Relaxed structures from a DFT study of BN (P-6m2)

They can include metastable forms and reference structures, such as a clean host or a free molecule. Learned potentials proposed many of the starting structures, and made any amorphous part.

A crystal (2 B and 2 N atoms), relaxed in rev-vdW-DF2:
4
Lattice="2.5104 0 0 -1.2552 2.1741 0 0 0 6.563" pbc="T T T"
B 0 0 0
N 0 1.449 0
N 1.255 0.725 3.282
B 0 1.449 3.282

A crystal (1 B and 1 N atoms), relaxed in rev-vdW-DF2:
2
Lattice="0 3.3216 2.1723 1.256 0 2.1723 1.256 3.3216 0" pbc="T T T"
N 1.256 3.322 1.449
B 1.256 3.322 4.344

A crystal (BN), relaxed in rev-vdW-DF2:
{"group": "P6_3/mmc", "cell": {"a": 2.51, "c": 6.629}, "sites": [["B", "2b", 0, 0, 0.25], ["N", "2d", "1/3", "2/3", 0.75]]}
